Relaxed structures: Zn0.4375Cd0.5625Se/Zn0.1875Cd0.1875Mg0.625S0.3125Se0.6875 on InP(001)

Each layer is strained to the substrate's lattice, and an alloy is one quasirandom cell.

Bulk Zn0.1875Cd0.1875Mg0.625S0.3125Se0.6875, strained in its (001) plane (3 Cd, 10 Mg, 5 S, 11 Se and 3 Zn atoms), relaxed in r2SCAN+rVV10:
32
Lattice="8.3226 0 0 0 8.3226 0 0 0 11.4876" pbc="T T T"
Zn 0.031 8.246 0.649
Cd 4.154 8.283 0.638
Zn 0.082 4.209 0.71
Mg 4.056 4.22 0.69
Se 6.299 4.131 2.015
Se 6.361 0.028 2.055
S 2.007 4.173 2.089
Se 1.981 8.302 2.13
Mg 2.036 2.144 3.51
Mg 2.024 6.167 3.539
Mg 6.292 2.08 3.567
Cd 6.277 6.239 3.604
Se 4.149 2.091 4.991
Se 0.024 2.042 5.1
Se 4.083 6.225 5.057
Se 0.065 6.297 5.164
Zn 0.083 0.022 6.529
Mg 4.065 0.005 6.509
Mg 4.217 4.152 6.541
Mg 8.269 4.161 6.548
Se 6.305 0.027 7.85
S 6.253 4.134 7.908
Se 2.07 4.181 7.948
S 2.01 8.308 7.911
Mg 2.026 2.02 9.296
Mg 6.3 2.138 9.312
Cd 6.299 6.207 9.418
Mg 2.039 6.303 9.379
Se 4.151 2.148 10.676
S 4.093 6.179 10.715
Se 0.019 2.081 10.863
S 0.076 6.222 10.894

A superlattice of the two layers (19 Cd, 14 Mg, 6 S, 42 Se and 15 Zn atoms), relaxed in r2SCAN:
96
Lattice="8.3226 0 0 0 8.3226 0 0 0 35.0413" pbc="T T T"
Cd 4.105 0.048 0.649
Zn 0.033 0.039 0.701
Zn 0.026 4.123 0.778
Cd 4.117 4.108 0.761
Se 6.326 0.009 2.063
Se 1.975 0.116 2.202
Se 6.343 4.154 2.165
Se 1.959 4.044 2.285
Zn 2.007 2.047 3.712
Cd 6.282 2.042 3.733
Cd 2.029 6.271 3.707
Cd 6.297 6.283 3.707
Se 4.025 2.071 5.101
Se 4.163 6.241 5.236
Se 0.111 1.958 5.258
Se 0 6.361 5.382
Zn 0.034 0.035 6.788
Cd 4.104 0.042 6.788
Cd 0.031 4.121 6.754
Cd 4.095 4.111 6.777
Se 6.35 0.121 8.187
Se 6.24 4.052 8.299
Se 1.95 8.322 8.323
Se 2.048 4.167 8.432
Zn 2.022 2.054 9.701
Zn 6.308 2.054 9.689
Zn 2.011 6.274 9.72
Cd 6.304 6.28 9.706
Se 4.166 2.036 10.922
Se 0 2.066 11.135
Se 4.043 6.278 11.062
Se 0.113 6.261 11.27
Zn 0.03 4.124 12.525
Cd 4.109 4.109 12.539
Zn 0.029 0.045 12.579
Cd 4.121 0.05 12.638
Se 6.354 4.158 13.92
Se 6.368 0.008 14.008
Se 1.945 4.037 14.05
Se 1.943 0.131 14.118
Cd 2.006 6.224 15.524
Zn 1.994 2.109 15.567
Cd 6.33 2.119 15.585
Cd 6.346 6.209 15.564
Se 4.043 2.177 16.907
Se 4.163 6.158 17.023
Se 0.126 2.106 17.16
Se 0.03 6.218 17.272
Cd 4.125 0.04 18.435
Zn 0.051 0.029 18.515
Zn 0.091 4.13 18.596
Mg 4.075 4.13 18.551
Se 6.338 0.083 19.869
Se 6.3 4.071 19.879
Se 1.998 0.01 19.991
S 2.032 4.148 19.951
Mg 2.051 2.151 21.388
Mg 2.044 6.169 21.353
Cd 6.278 6.253 21.377
Mg 6.286 2.062 21.459
Se 0.031 2.036 22.949
Se 4.148 2.087 22.852
Se 4.1 6.221 22.862
Se 0.065 6.287 22.956
Zn 0.086 8.319 24.348
Mg 4.079 8.313 24.32
Mg 4.213 4.157 24.355
Mg 8.276 4.166 24.365
Se 6.303 0.022 25.652
S 6.25 4.126 25.707
S 2.027 8.293 25.706
Se 2.076 4.188 25.757
Mg 2.048 2.008 27.067
Mg 6.289 2.13 27.105
Cd 6.279 6.201 27.206
Mg 2.048 6.31 27.178
Se 4.152 2.132 28.477
S 4.089 6.193 28.521
Se 0.027 2.071 28.609
S 0.073 6.232 28.647
Zn 0.087 4.21 29.915
Mg 4.073 4.22 29.95
Zn 0.022 8.247 29.893
Cd 4.165 8.283 29.961
Se 6.325 4.142 31.233
S 1.998 4.181 31.301
Se 6.392 0.012 31.355
Se 1.949 8.304 31.396
Mg 1.989 2.172 32.72
Mg 6.335 2.12 32.788
Mg 1.989 6.151 32.761
Cd 6.343 6.193 32.891
Se 4.144 2.119 34.068
Se 4.072 6.203 34.207
Se 0.024 2.115 34.372
Se 0.109 6.211 34.495
